Relaxed structures from a DFT study of O at the coincidence interface of Mo(110) with N-terminated wurtzite AlN(000-1)

They can include metastable forms and reference structures, such as a clean host or a free molecule. Learned potentials proposed many of the starting structures, and made any amorphous part.

A periodic cell (Al40Mo72N40O), relaxed in r2SCAN with the first 32 atoms held:
153
Lattice="-2.7286 7.7175 0 -10.9142 0 0 -1.0442 -0.6612 23.7837" pbc="T T T"
N -10.884 4.419 20.343
N -5.427 4.419 20.343
N -8.123 -0.19 20.369
N -2.667 -0.19 20.369
N -10.875 1.337 20.422
N -5.418 1.337 20.422
N -8.164 2.907 20.392
N -2.707 2.907 20.392
N -13.583 5.993 20.377
N -8.126 5.993 20.377
Al -9.059 1.349 21.027
Al -3.602 1.349 21.027
Al -11.819 2.879 21.017
Al -6.362 2.879 21.017
Al -9.093 4.477 21.002
Al -3.636 4.477 21.002
Al -11.752 5.965 21.004
Al -6.295 5.965 21.004
Al -11.789 -0.212 21.061
Al -6.333 -0.212 21.061
Mo -10.664 1.088 23.52
Mo -5.207 1.088 23.52
Mo -7.94 1.014 23.633
Mo -2.483 1.014 23.633
Mo -8.805 3.602 23.628
Mo -3.348 3.602 23.628
Mo -9.786 6.134 23.608
Mo -4.329 6.134 23.608
Mo -11.526 3.683 23.651
Mo -6.069 3.683 23.651
Mo -12.526 6.201 23.652
Mo -7.07 6.201 23.652
Mo -10.526 0.426 2.012
Mo -7.809 0.418 1.991
Mo -5.07 0.425 2.012
Mo -2.35 0.42 1.992
Mo -11.414 2.98 2
Mo -8.707 2.975 2.011
Mo -5.962 2.975 2.001
Mo -3.25 2.976 2.007
Mo -12.349 5.555 2.025
Mo -9.603 5.569 2.029
Mo -6.891 5.553 2.023
Mo -4.15 5.566 2.029
Mo -9.605 1.687 4.225
Mo -6.883 1.698 4.238
Mo -4.151 1.692 4.228
Mo -1.427 1.697 4.238
Mo -10.514 4.26 4.244
Mo -7.79 4.264 4.234
Mo -5.058 4.266 4.243
Mo -2.33 4.264 4.229
Mo -11.426 6.838 4.239
Mo -8.703 6.84 4.229
Mo -5.975 6.845 4.235
Mo -3.245 6.845 4.235
Mo -10.521 0.39 6.447
Mo -2.329 0.399 6.449
Mo -11.428 2.968 6.44
Mo -5.983 2.972 6.45
Mo -6.88 5.537 6.447
Mo -7.788 0.385 6.463
Mo -5.065 0.408 6.463
Mo -8.69 2.97 6.463
Mo -3.243 2.978 6.468
Mo -12.333 5.535 6.455
Mo -9.599 5.535 6.476
Mo -4.15 5.539 6.453
Mo -6.899 1.634 8.691
Mo -9.644 1.673 8.67
Mo -4.169 1.696 8.657
Mo -1.454 1.682 8.701
Mo -7.748 4.242 8.724
Mo -2.323 4.247 8.673
Mo -10.521 4.254 8.665
Mo -5.032 4.278 8.671
Mo -11.401 6.812 8.702
Mo -8.658 6.819 8.686
Mo -3.204 6.824 8.684
Mo -5.926 6.865 8.67
Mo -6.023 2.901 10.842
O -7.744 4.192 10.824
Mo -9.578 5.412 10.819
Mo -10.664 0.268 10.907
Mo -7.699 0.341 10.872
Mo -5.12 0.416 10.902
Mo -2.264 0.507 10.873
Mo -9.03 2.624 10.88
Mo -3.432 2.916 10.913
Mo -11.548 3 10.922
Mo -4.056 5.445 10.866
Mo -12.144 5.568 10.922
Mo -6.525 5.813 10.908
N -6.369 -0.123 12.842
N -0.924 -0.144 12.85
N -9.053 1.356 12.793
N -3.586 1.378 12.791
N -3.637 4.434 12.868
N -11.799 2.925 13.031
N -6.358 2.938 12.992
N -9.147 4.499 12.982
N -11.87 5.981 13.026
N -6.396 5.988 13.049
Al -8.179 -0.194 13.522
Al -2.73 -0.186 13.514
Al -10.884 1.385 13.504
Al -5.441 1.414 13.497
Al -8.154 2.961 13.524
Al -5.443 4.453 13.525
Al -13.661 5.997 13.505
Al -8.206 6.016 13.518
Al -2.673 2.917 13.55
Al -10.906 4.467 13.567
N -8.156 -0.161 15.401
N -2.695 -0.152 15.4
N -10.866 1.36 15.394
N -5.411 1.366 15.388
N -8.165 2.914 15.41
N -2.711 2.913 15.421
N -5.421 4.457 15.426
N -13.645 6.005 15.399
N -8.174 6.02 15.416
N -10.898 4.458 15.461
Al -6.348 -0.163 16.008
Al -0.894 -0.167 16.005
Al -9.076 1.375 16.017
Al -3.625 1.371 16.02
Al -11.805 2.903 16.007
Al -6.348 2.909 15.994
Al -9.084 4.468 16.005
Al -3.628 4.461 16.018
Al -11.824 6.006 15.994
Al -6.355 6.008 15.982
N -11.805 -0.175 17.889
N -6.35 -0.172 17.891
N -9.086 1.366 17.904
N -3.631 1.364 17.906
N -11.817 2.886 17.899
N -6.358 2.891 17.89
N -9.076 4.456 17.894
N -3.619 4.455 17.899
N -11.813 6.004 17.883
N -6.349 6 17.876
Al -8.151 -0.179 18.488
Al -2.693 -0.181 18.487
Al -10.888 1.353 18.512
Al -5.433 1.356 18.512
Al -8.165 2.913 18.496
Al -2.708 2.909 18.5
Al -10.893 4.445 18.462
Al -5.437 4.445 18.465
Al -13.61 6.001 18.491
Al -8.151 6.001 18.485

A periodic cell (Al40Mo72N40O), relaxed in r2SCAN with the first 32 atoms held:
153
Lattice="-2.7286 7.7175 0 -10.9142 0 0 -1.0442 -0.6612 23.7837" pbc="T T T"
N -10.884 4.419 20.343
N -5.427 4.419 20.343
N -8.123 -0.19 20.369
N -2.667 -0.19 20.369
N -10.875 1.337 20.422
N -5.418 1.337 20.422
N -8.164 2.907 20.392
N -2.707 2.907 20.392
N -13.583 5.993 20.377
N -8.126 5.993 20.377
Al -9.059 1.349 21.027
Al -3.602 1.349 21.027
Al -11.819 2.879 21.017
Al -6.362 2.879 21.017
Al -9.093 4.477 21.002
Al -3.636 4.477 21.002
Al -11.752 5.965 21.004
Al -6.295 5.965 21.004
Al -11.789 -0.212 21.061
Al -6.333 -0.212 21.061
Mo -10.664 1.088 23.52
Mo -5.207 1.088 23.52
Mo -7.94 1.014 23.633
Mo -2.483 1.014 23.633
Mo -8.805 3.602 23.628
Mo -3.348 3.602 23.628
Mo -9.786 6.134 23.608
Mo -4.329 6.134 23.608
Mo -11.526 3.683 23.651
Mo -6.069 3.683 23.651
Mo -12.526 6.201 23.652
Mo -7.07 6.201 23.652
Mo -10.512 0.469 2.012
Mo -7.799 0.464 1.99
Mo -5.057 0.468 2.012
Mo -2.343 0.464 1.99
Mo -11.411 3.024 2.002
Mo -8.698 3.017 2.008
Mo -5.953 3.023 2.003
Mo -3.239 3.019 2.008
Mo -12.341 5.601 2.023
Mo -9.597 5.612 2.034
Mo -6.887 5.597 2.022
Mo -4.139 5.612 2.031
Mo -9.602 1.766 4.226
Mo -6.877 1.766 4.24
Mo -4.146 1.761 4.229
Mo -1.416 1.76 4.232
Mo -10.508 4.334 4.24
Mo -7.786 4.339 4.24
Mo -5.053 4.335 4.233
Mo -2.325 4.335 4.241
Mo -11.421 6.908 4.244
Mo -8.701 6.919 4.229
Mo -5.966 6.908 4.245
Mo -3.239 6.916 4.231
Mo -2.318 0.508 6.449
Mo -11.414 3.087 6.444
Mo -5.961 3.085 6.445
Mo -6.861 5.658 6.443
Mo -10.495 0.498 6.465
Mo -7.776 0.52 6.465
Mo -5.046 0.503 6.459
Mo -8.69 3.086 6.474
Mo -3.234 3.081 6.454
Mo -4.137 5.649 6.47
Mo -12.312 5.654 6.453
Mo -9.603 5.654 6.475
Mo -9.627 1.812 8.682
Mo -6.872 1.816 8.697
Mo -4.165 1.809 8.668
Mo -1.438 1.767 8.665
Mo -10.561 4.395 8.718
Mo -7.764 4.388 8.654
Mo -5.053 4.397 8.68
Mo -2.34 4.372 8.666
Mo -3.204 6.934 8.669
Mo -11.376 7.004 8.709
Mo -8.656 6.955 8.697
Mo -5.919 6.953 8.716
Mo -8.702 3.273 10.722
Mo -3.316 3.191 10.825
O -10.513 4.466 10.832
Mo -12.248 5.767 10.834
Mo -10.409 0.469 10.911
Mo -2.291 0.482 10.867
Mo -4.857 0.636 10.893
Mo -7.808 0.654 10.888
Mo -11.757 2.86 10.904
Mo -6.108 3.091 10.92
Mo -6.726 5.688 10.929
Mo -3.994 5.687 10.949
Mo -9.25 6.022 11.023
N -6.369 -0.268 12.782
N -0.924 -0.261 12.807
N -9.078 1.221 12.841
N -3.61 1.251 12.816
N -9.037 4.36 12.947
N -3.629 4.359 12.866
N -11.771 2.832 13.04
N -6.311 2.839 13.031
N -11.817 5.857 12.996
N -6.344 5.898 13.037
Al -8.191 -0.314 13.509
Al -2.71 -0.277 13.528
Al -10.886 1.281 13.52
Al -5.424 1.287 13.51
Al -8.133 2.804 13.507
Al -2.669 2.821 13.506
Al -10.845 4.361 13.544
Al -5.409 4.371 13.547
Al -13.603 5.896 13.494
Al -8.128 5.887 13.554
N -8.133 -0.247 15.395
N -2.678 -0.23 15.408
N -10.861 1.277 15.401
N -5.408 1.275 15.391
N -8.148 2.822 15.406
N -2.701 2.836 15.396
N -10.863 4.38 15.439
N -5.404 4.385 15.44
N -13.619 5.932 15.389
N -8.152 5.937 15.426
Al -6.339 -0.245 16.018
Al -0.877 -0.246 16.012
Al -9.063 1.291 16.012
Al -3.612 1.302 16.015
Al -11.795 2.832 15.991
Al -6.336 2.833 15.992
Al -9.061 4.378 16.008
Al -3.606 4.389 16.011
Al -11.799 5.927 15.987
Al -6.332 5.936 16.001
N -6.341 -0.218 17.895
N -0.882 -0.22 17.892
N -9.078 1.32 17.901
N -3.623 1.325 17.902
N -11.809 2.847 17.889
N -6.348 2.848 17.89
N -9.065 4.41 17.894
N -3.607 4.413 17.894
N -11.801 5.957 17.876
N -6.34 5.959 17.885
Al -8.145 -0.22 18.489
Al -2.686 -0.217 18.489
Al -10.881 1.316 18.51
Al -5.425 1.317 18.513
Al -8.156 2.87 18.497
Al -2.699 2.872 18.499
Al -10.884 4.404 18.463
Al -5.426 4.405 18.466
Al -13.599 5.961 18.491
Al -8.143 5.96 18.49

A periodic cell (Al40Mo71N40O), relaxed in r2SCAN with the first 32 atoms held:
152
Lattice="-2.7286 7.7175 0 -10.9142 0 0 -1.0442 -0.6612 23.7837" pbc="T T T"
N -10.884 4.419 20.343
N -5.427 4.419 20.343
N -8.123 -0.19 20.369
N -2.667 -0.19 20.369
N -10.875 1.337 20.422
N -5.418 1.337 20.422
N -8.164 2.907 20.392
N -2.707 2.907 20.392
N -13.583 5.993 20.377
N -8.126 5.993 20.377
Al -9.059 1.349 21.027
Al -3.602 1.349 21.027
Al -11.819 2.879 21.017
Al -6.362 2.879 21.017
Al -9.093 4.477 21.002
Al -3.636 4.477 21.002
Al -11.752 5.965 21.004
Al -6.295 5.965 21.004
Al -11.789 -0.212 21.061
Al -6.333 -0.212 21.061
Mo -10.664 1.088 23.52
Mo -5.207 1.088 23.52
Mo -7.94 1.014 23.633
Mo -2.483 1.014 23.633
Mo -8.805 3.602 23.628
Mo -3.348 3.602 23.628
Mo -9.786 6.134 23.608
Mo -4.329 6.134 23.608
Mo -11.526 3.683 23.651
Mo -6.069 3.683 23.651
Mo -12.526 6.201 23.652
Mo -7.07 6.201 23.652
Mo -2.339 0.449 1.997
Mo -10.511 0.456 2.02
Mo -7.795 0.45 2.001
Mo -5.053 0.456 2.02
Mo -11.408 3.01 2.012
Mo -8.694 3.003 2.017
Mo -5.95 3.012 2.01
Mo -3.237 3.005 2.02
Mo -12.337 5.585 2.029
Mo -9.594 5.599 2.045
Mo -6.883 5.583 2.031
Mo -4.134 5.599 2.044
Mo -9.595 1.747 4.25
Mo -4.133 1.741 4.236
Mo -8.687 6.892 4.248
Mo -3.23 6.897 4.244
Mo -6.863 1.742 4.254
Mo -1.403 1.744 4.254
Mo -10.497 4.314 4.252
Mo -7.773 4.316 4.254
Mo -5.044 4.317 4.256
Mo -2.311 4.313 4.264
Mo -11.416 6.89 4.258
Mo -5.954 6.895 4.262
Mo -10.483 0.47 6.493
Mo -7.76 0.475 6.478
Mo -5.033 0.466 6.493
Mo -2.306 0.476 6.487
Mo -11.414 3.035 6.492
Mo -8.672 3.045 6.496
Mo -5.945 3.05 6.462
Mo -3.215 3.062 6.474
Mo -12.3 5.617 6.475
Mo -9.589 5.616 6.498
Mo -6.849 5.62 6.47
Mo -4.128 5.626 6.491
Mo -9.602 1.768 8.706
Mo -6.875 1.754 8.743
Mo -4.135 1.812 8.661
Mo -7.772 4.329 8.687
Mo -2.317 4.324 8.713
Mo -10.481 4.351 8.717
Mo -5.029 4.376 8.698
Mo -8.629 6.912 8.707
Mo -3.154 6.924 8.68
Mo -1.405 1.776 8.755
Mo -11.335 6.918 8.754
Mo -5.882 6.928 8.769
Mo -4.693 0.621 10.758
O -5.657 7.123 10.834
Mo -10.477 0.383 10.888
Mo -7.684 0.526 10.885
Mo -8.835 3.014 10.922
Mo -6.045 3.043 10.907
Mo -11.482 3.051 10.9
Mo -3.443 3.181 10.948
Mo -6.888 5.523 10.877
Mo -12.212 5.653 10.904
Mo -3.928 5.758 10.939
Mo -9.449 5.589 10.977
N -6.435 -0.264 12.819
N -0.837 -0.255 12.782
N -9.039 1.323 12.755
N -3.68 1.372 12.777
N -9.116 4.371 12.903
N -3.644 4.403 12.889
N -11.832 2.842 12.975
N -6.346 2.878 13.016
N -11.835 5.901 13.007
N -6.41 5.908 12.986
Al -2.706 -0.199 13.293
Al -8.198 -0.259 13.508
Al -10.893 1.307 13.469
Al -5.465 1.305 13.464
Al -2.716 2.842 13.542
Al -8.129 2.864 13.549
Al -10.909 4.374 13.538
Al -5.443 4.414 13.534
Al -13.622 5.932 13.527
Al -8.188 5.941 13.512
N -2.694 -0.2 15.29
N -8.174 -0.21 15.393
N -10.872 1.313 15.363
N -5.435 1.302 15.371
N -8.17 2.861 15.417
N -2.712 2.862 15.411
N -10.887 4.401 15.429
N -5.422 4.411 15.428
N -13.633 5.95 15.406
N -8.186 5.958 15.397
Al -6.348 5.98 15.942
Al -6.362 -0.216 15.996
Al -0.914 -0.216 15.964
Al -9.09 1.322 16.014
Al -3.629 1.303 15.972
Al -11.809 2.851 15.994
Al -6.344 2.857 15.989
Al -9.083 4.415 16.012
Al -3.628 4.411 16.015
Al -11.819 5.953 15.991
N -6.354 -0.203 17.883
N -0.898 -0.202 17.864
N -9.093 1.337 17.901
N -3.632 1.332 17.878
N -11.816 2.86 17.889
N -6.359 2.863 17.888
N -9.077 4.428 17.895
N -3.62 4.426 17.896
N -11.81 5.971 17.878
N -6.35 5.981 17.852
Al -8.153 -0.206 18.486
Al -2.696 -0.204 18.478
Al -10.895 1.325 18.506
Al -5.431 1.329 18.502
Al -8.165 2.885 18.495
Al -2.712 2.879 18.49
Al -10.894 4.417 18.465
Al -5.44 4.425 18.457
Al -13.614 5.978 18.481
Al -8.148 5.978 18.479

A periodic cell (Al40Mo72N40O), relaxed in r2SCAN with the first 32 atoms held:
153
Lattice="-2.7286 7.7175 0 -10.9142 0 0 -1.0442 -0.6612 23.7837" pbc="T T T"
N -10.884 4.419 20.343
N -5.427 4.419 20.343
N -8.123 -0.19 20.369
N -2.667 -0.19 20.369
N -10.875 1.337 20.422
N -5.418 1.337 20.422
N -8.164 2.907 20.392
N -2.707 2.907 20.392
N -13.583 5.993 20.377
N -8.126 5.993 20.377
Al -9.059 1.349 21.027
Al -3.602 1.349 21.027
Al -11.819 2.879 21.017
Al -6.362 2.879 21.017
Al -9.093 4.477 21.002
Al -3.636 4.477 21.002
Al -11.752 5.965 21.004
Al -6.295 5.965 21.004
Al -11.789 -0.212 21.061
Al -6.333 -0.212 21.061
Mo -10.664 1.088 23.52
Mo -5.207 1.088 23.52
Mo -7.94 1.014 23.633
Mo -2.483 1.014 23.633
Mo -8.805 3.602 23.628
Mo -3.348 3.602 23.628
Mo -9.786 6.134 23.608
Mo -4.329 6.134 23.608
Mo -11.526 3.683 23.651
Mo -6.069 3.683 23.651
Mo -12.526 6.201 23.652
Mo -7.07 6.201 23.652
Mo -10.534 0.428 2.011
Mo -7.817 0.422 1.99
Mo -5.077 0.428 2.011
Mo -2.357 0.424 1.991
Mo -11.424 2.983 2.001
Mo -8.715 2.978 2.009
Mo -5.969 2.982 2.001
Mo -3.257 2.979 2.009
Mo -12.356 5.557 2.024
Mo -9.612 5.573 2.031
Mo -6.898 5.557 2.022
Mo -4.155 5.572 2.03
Mo -9.622 1.696 4.229
Mo -6.895 1.698 4.239
Mo -4.164 1.697 4.224
Mo -1.441 1.701 4.24
Mo -10.529 4.268 4.243
Mo -7.808 4.27 4.234
Mo -5.074 4.27 4.243
Mo -2.347 4.271 4.234
Mo -11.447 6.847 4.242
Mo -8.72 6.85 4.231
Mo -5.994 6.847 4.237
Mo -3.262 6.85 4.231
Mo -11.451 2.982 6.442
Mo -5.999 2.977 6.435
Mo -10.541 0.412 6.469
Mo -7.813 0.407 6.464
Mo -5.085 0.41 6.468
Mo -2.356 0.411 6.457
Mo -8.71 2.977 6.466
Mo -3.262 2.981 6.466
Mo -12.354 5.544 6.459
Mo -9.628 5.548 6.469
Mo -6.901 5.552 6.454
Mo -4.18 5.551 6.454
Mo -5.1 4.252 8.646
Mo -3.268 6.829 8.643
Mo -9.673 1.699 8.679
Mo -6.941 1.682 8.717
Mo -4.205 1.691 8.665
Mo -1.492 1.695 8.706
Mo -10.504 4.253 8.653
Mo -7.809 4.256 8.682
Mo -2.353 4.256 8.675
Mo -11.402 6.845 8.709
Mo -8.692 6.826 8.689
Mo -5.979 6.854 8.709
Mo -10.669 0.427 10.808
Mo -4.24 5.343 10.808
Mo -11.951 5.5 10.845
Mo -7.739 0.442 10.851
Mo -5.15 0.407 10.887
Mo -2.318 0.476 10.885
Mo -8.897 2.91 10.928
Mo -3.429 2.905 10.896
Mo -11.546 2.985 10.941
Mo -6.111 2.976 10.909
Mo -6.742 5.591 10.895
Mo -9.469 5.475 10.951
O -13.563 6.284 11.543
N -3.604 1.352 12.739
N -6.334 -0.18 12.813
N -9.008 1.36 12.8
N -9.035 4.409 12.879
N -3.648 4.383 12.876
N -0.993 -0.004 13.008
N -11.752 2.944 13.031
N -6.316 2.901 13.022
N -6.365 5.966 13.013
N -11.711 5.96 13.062
Al -13.611 6.034 13.394
Al -8.133 -0.195 13.528
Al -10.854 1.405 13.539
Al -5.406 1.371 13.499
Al -2.647 2.907 13.527
Al -5.41 4.435 13.539
Al -8.149 5.976 13.524
Al -2.736 -0.181 13.555
Al -8.091 2.889 13.553
Al -10.829 4.448 13.571
N -13.61 5.996 15.349
N -8.123 -0.156 15.41
N -2.709 -0.172 15.432
N -5.39 1.346 15.388
N -10.83 1.367 15.425
N -8.137 2.904 15.427
N -2.683 2.891 15.407
N -5.404 4.447 15.436
N -8.163 5.991 15.406
N -10.844 4.437 15.46
Al -6.327 -0.18 16.013
Al -0.872 -0.183 15.969
Al -9.051 1.365 16.036
Al -3.606 1.364 16.033
Al -11.78 2.895 16.011
Al -6.319 2.895 16.002
Al -9.057 4.446 16.034
Al -3.594 4.461 15.988
Al -11.8 5.995 15.959
Al -6.341 5.987 16.001
N -11.793 -0.184 17.872
N -6.333 -0.183 17.893
N -9.07 1.36 17.918
N -3.62 1.362 17.915
N -11.806 2.884 17.903
N -6.342 2.881 17.895
N -9.06 4.448 17.91
N -3.603 4.451 17.883
N -11.799 5.996 17.865
N -6.342 5.989 17.887
Al -8.14 -0.19 18.485
Al -2.679 -0.187 18.481
Al -10.88 1.345 18.505
Al -5.42 1.348 18.516
Al -8.15 2.904 18.503
Al -2.698 2.91 18.498
Al -10.885 4.442 18.462
Al -5.419 4.438 18.463
Al -13.597 5.997 18.48
Al -8.139 5.994 18.495

A periodic cell (Al40Mo71N40O), relaxed in r2SCAN with the first 32 atoms held:
152
Lattice="-2.7286 7.7175 0 -10.9142 0 0 -1.0442 -0.6612 23.7837" pbc="T T T"
N -10.884 4.419 20.343
N -5.427 4.419 20.343
N -8.123 -0.19 20.369
N -2.667 -0.19 20.369
N -10.875 1.337 20.422
N -5.418 1.337 20.422
N -8.164 2.907 20.392
N -2.707 2.907 20.392
N -13.583 5.993 20.377
N -8.126 5.993 20.377
Al -9.059 1.349 21.027
Al -3.602 1.349 21.027
Al -11.819 2.879 21.017
Al -6.362 2.879 21.017
Al -9.093 4.477 21.002
Al -3.636 4.477 21.002
Al -11.752 5.965 21.004
Al -6.295 5.965 21.004
Al -11.789 -0.212 21.061
Al -6.333 -0.212 21.061
Mo -10.664 1.088 23.52
Mo -5.207 1.088 23.52
Mo -7.94 1.014 23.633
Mo -2.483 1.014 23.633
Mo -8.805 3.602 23.628
Mo -3.348 3.602 23.628
Mo -9.786 6.134 23.608
Mo -4.329 6.134 23.608
Mo -11.526 3.683 23.651
Mo -6.069 3.683 23.651
Mo -12.526 6.201 23.652
Mo -7.07 6.201 23.652
Mo -7.805 0.449 2
Mo -2.353 0.449 2.003
Mo -10.525 0.456 2.019
Mo -5.066 0.456 2.025
Mo -11.417 3.009 2.011
Mo -8.706 3.003 2.019
Mo -5.959 3.008 2.014
Mo -3.25 3.004 2.021
Mo -12.351 5.585 2.031
Mo -9.603 5.601 2.038
Mo -6.891 5.584 2.037
Mo -4.149 5.598 2.044
Mo -9.611 1.74 4.238
Mo -10.524 4.314 4.247
Mo -2.337 4.313 4.248
Mo -3.255 6.891 4.249
Mo -6.885 1.746 4.257
Mo -4.154 1.736 4.255
Mo -1.434 1.743 4.259
Mo -7.799 4.321 4.256
Mo -5.062 4.312 4.265
Mo -11.433 6.888 4.255
Mo -8.708 6.896 4.254
Mo -5.98 6.889 4.261
Mo -10.517 0.471 6.489
Mo -7.788 0.473 6.492
Mo -5.062 0.47 6.514
Mo -2.336 0.468 6.496
Mo -11.433 3.047 6.456
Mo -5.975 3.048 6.475
Mo -3.248 3.027 6.51
Mo -8.717 3.062 6.474
Mo -12.338 5.607 6.468
Mo -9.614 5.636 6.506
Mo -6.884 5.62 6.491
Mo -4.153 5.606 6.49
Mo -1.458 1.743 8.731
Mo -9.654 1.776 8.68
Mo -6.974 1.818 8.666
Mo -5.034 4.338 8.705
Mo -2.323 4.319 8.692
Mo -10.522 4.356 8.694
Mo -7.828 4.363 8.698
Mo -5.901 6.894 8.749
Mo -3.2 6.886 8.702
Mo -4.181 1.725 8.8
Mo -11.389 6.936 8.757
Mo -8.639 6.909 8.812
O -5.793 0.898 10.112
Mo -10.556 0.446 10.887
Mo -7.694 0.533 10.858
Mo -2.249 0.507 10.857
Mo -11.521 3.029 10.915
Mo -3.275 3.042 10.931
Mo -8.871 3.057 10.893
Mo -6.127 3.184 10.859
Mo -6.696 5.567 10.944
Mo -4.026 5.567 10.93
Mo -12.194 5.664 10.884
Mo -9.539 5.575 11.029
N -9.019 1.28 12.72
N -3.508 1.353 12.732
N -6.419 -0.313 12.763
N -0.892 -0.218 12.804
N -9.07 4.357 12.892
N -3.606 4.383 12.883
N -6.27 2.822 12.967
N -11.761 2.874 13.037
N -11.82 5.894 13.018
N -6.376 5.937 13.002
Al -5.363 1.233 13.333
Al -8.167 -0.278 13.494
Al -2.7 -0.223 13.481
Al -10.859 1.327 13.484
Al -8.071 2.826 13.499
Al -5.405 4.38 13.507
Al -13.611 5.932 13.497
Al -8.173 5.93 13.51
Al -2.64 2.857 13.559
Al -10.865 4.389 13.559
N -5.384 1.28 15.3
N -8.14 -0.212 15.382
N -2.672 -0.21 15.37
N -10.842 1.306 15.374
N -8.135 2.847 15.379
N -2.684 2.862 15.425
N -10.851 4.407 15.446
N -5.399 4.402 15.406
N -8.155 5.945 15.391
N -13.614 5.956 15.39
Al -6.327 -0.217 15.974
Al -0.873 -0.218 15.992
Al -9.054 1.317 16.007
Al -3.614 1.314 15.99
Al -6.307 2.831 15.95
Al -11.777 2.854 15.998
Al -9.049 4.4 16.007
Al -3.606 4.414 16.008
Al -11.794 5.957 15.984
Al -6.331 5.951 15.967
N -11.794 -0.203 17.878
N -6.335 -0.205 17.868
N -9.073 1.336 17.895
N -3.622 1.332 17.886
N -11.8 2.858 17.891
N -6.339 2.853 17.863
N -9.056 4.421 17.89
N -3.607 4.427 17.891
N -11.797 5.971 17.874
N -6.337 5.969 17.863
Al -8.136 -0.208 18.483
Al -2.684 -0.208 18.482
Al -10.876 1.327 18.51
Al -5.421 1.325 18.505
Al -8.146 2.88 18.493
Al -2.698 2.881 18.492
Al -10.878 4.417 18.463
Al -5.426 4.414 18.458
Al -13.598 5.975 18.487
Al -8.137 5.974 18.481

A periodic cell (Al40Mo71N40O), relaxed in r2SCAN with the first 32 atoms held:
152
Lattice="-2.7286 7.7175 0 -10.9142 0 0 -1.0442 -0.6612 23.7837" pbc="T T T"
N -10.884 4.419 20.343
N -5.427 4.419 20.343
N -8.123 -0.19 20.369
N -2.667 -0.19 20.369
N -10.875 1.337 20.422
N -5.418 1.337 20.422
N -8.164 2.907 20.392
N -2.707 2.907 20.392
N -13.583 5.993 20.377
N -8.126 5.993 20.377
Al -9.059 1.349 21.027
Al -3.602 1.349 21.027
Al -11.819 2.879 21.017
Al -6.362 2.879 21.017
Al -9.093 4.477 21.002
Al -3.636 4.477 21.002
Al -11.752 5.965 21.004
Al -6.295 5.965 21.004
Al -11.789 -0.212 21.061
Al -6.333 -0.212 21.061
Mo -10.664 1.088 23.52
Mo -5.207 1.088 23.52
Mo -7.94 1.014 23.633
Mo -2.483 1.014 23.633
Mo -8.805 3.602 23.628
Mo -3.348 3.602 23.628
Mo -9.786 6.134 23.608
Mo -4.329 6.134 23.608
Mo -11.526 3.683 23.651
Mo -6.069 3.683 23.651
Mo -12.526 6.201 23.652
Mo -7.07 6.201 23.652
Mo -7.794 0.449 2
Mo -2.336 0.45 2
Mo -10.511 0.453 2.023
Mo -5.051 0.456 2.022
Mo -11.404 3.01 2.014
Mo -8.694 3.001 2.017
Mo -5.945 3.009 2.011
Mo -3.235 3.003 2.022
Mo -12.335 5.582 2.03
Mo -9.588 5.598 2.042
Mo -6.876 5.582 2.033
Mo -4.131 5.598 2.042
Mo -9.585 1.738 4.241
Mo -8.687 6.893 4.234
Mo -3.223 6.892 4.248
Mo -6.857 1.736 4.255
Mo -4.127 1.737 4.252
Mo -1.403 1.74 4.259
Mo -10.497 4.309 4.26
Mo -7.765 4.312 4.256
Mo -5.033 4.307 4.259
Mo -2.311 4.309 4.259
Mo -11.406 6.886 4.256
Mo -5.953 6.89 4.261
Mo -6.854 5.623 6.447
Mo -10.476 0.457 6.495
Mo -7.747 0.462 6.474
Mo -5.011 0.481 6.52
Mo -2.299 0.472 6.492
Mo -11.397 3.037 6.47
Mo -8.658 3.04 6.488
Mo -5.93 3.036 6.477
Mo -3.199 3.041 6.514
Mo -12.307 5.595 6.491
Mo -9.572 5.616 6.494
Mo -4.119 5.61 6.491
Mo -5.08 4.393 8.624
Mo -1.376 1.723 8.735
Mo -9.569 1.757 8.668
Mo -10.489 4.345 8.692
Mo -7.749 4.316 8.708
Mo -11.335 6.919 8.744
Mo -8.632 6.898 8.695
Mo -5.885 6.919 8.741
Mo -3.16 6.878 8.71
Mo -6.842 1.756 8.771
Mo -4.095 1.771 8.817
Mo -2.258 4.313 8.755
O -4.038 3.575 10.218
Mo -8.82 3.107 10.844
Mo -4.928 0.383 10.943
Mo -2.25 0.432 10.858
Mo -10.458 0.465 10.855
Mo -7.707 0.541 10.878
Mo -11.423 2.989 10.885
Mo -5.922 3.024 10.934
Mo -9.456 5.616 10.92
Mo -6.695 5.635 10.889
Mo -12.124 5.7 10.932
Mo -3.944 5.504 11.017
N -0.952 -0.254 12.754
N -6.404 -0.229 12.796
N -3.656 1.236 12.752
N -9.071 1.3 12.786
N -11.855 2.87 12.928
N -9.113 4.379 12.881
N -3.67 4.464 12.928
N -6.335 2.866 13
N -11.855 5.93 13.028
N -6.421 5.909 13.027
Al -2.777 2.86 13.371
Al -2.761 -0.267 13.499
Al -8.197 -0.244 13.505
Al -10.928 1.324 13.45
Al -5.452 1.306 13.499
Al -8.144 2.854 13.514
Al -10.917 4.39 13.506
Al -5.451 4.417 13.547
Al -8.203 5.926 13.503
Al -13.645 5.952 13.539
N -10.893 1.311 15.343
N -2.734 2.858 15.324
N -8.163 -0.205 15.39
N -2.704 -0.212 15.383
N -5.431 1.307 15.381
N -8.176 2.861 15.395
N -10.896 4.402 15.406
N -5.44 4.407 15.438
N -13.638 5.973 15.414
N -8.197 5.959 15.394
Al -6.363 -0.217 16.005
Al -0.906 -0.21 16.001
Al -9.099 1.326 15.997
Al -3.628 1.332 15.986
Al -11.84 2.858 15.954
Al -6.359 2.857 15.995
Al -9.097 4.409 16
Al -3.629 4.405 15.983
Al -11.817 5.957 15.981
Al -6.371 5.959 15.982
N -6.355 -0.202 17.886
N -0.898 -0.199 17.883
N -9.099 1.338 17.889
N -3.635 1.341 17.884
N -11.827 2.862 17.865
N -6.366 2.861 17.889
N -9.084 4.426 17.886
N -3.621 4.425 17.878
N -11.811 5.972 17.871
N -6.359 5.975 17.873
Al -8.158 -0.204 18.484
Al -2.701 -0.202 18.483
Al -10.899 1.334 18.506
Al -5.435 1.33 18.507
Al -8.173 2.884 18.494
Al -2.714 2.886 18.492
Al -10.901 4.416 18.459
Al -5.439 4.42 18.459
Al -13.613 5.974 18.481
Al -8.158 5.974 18.487
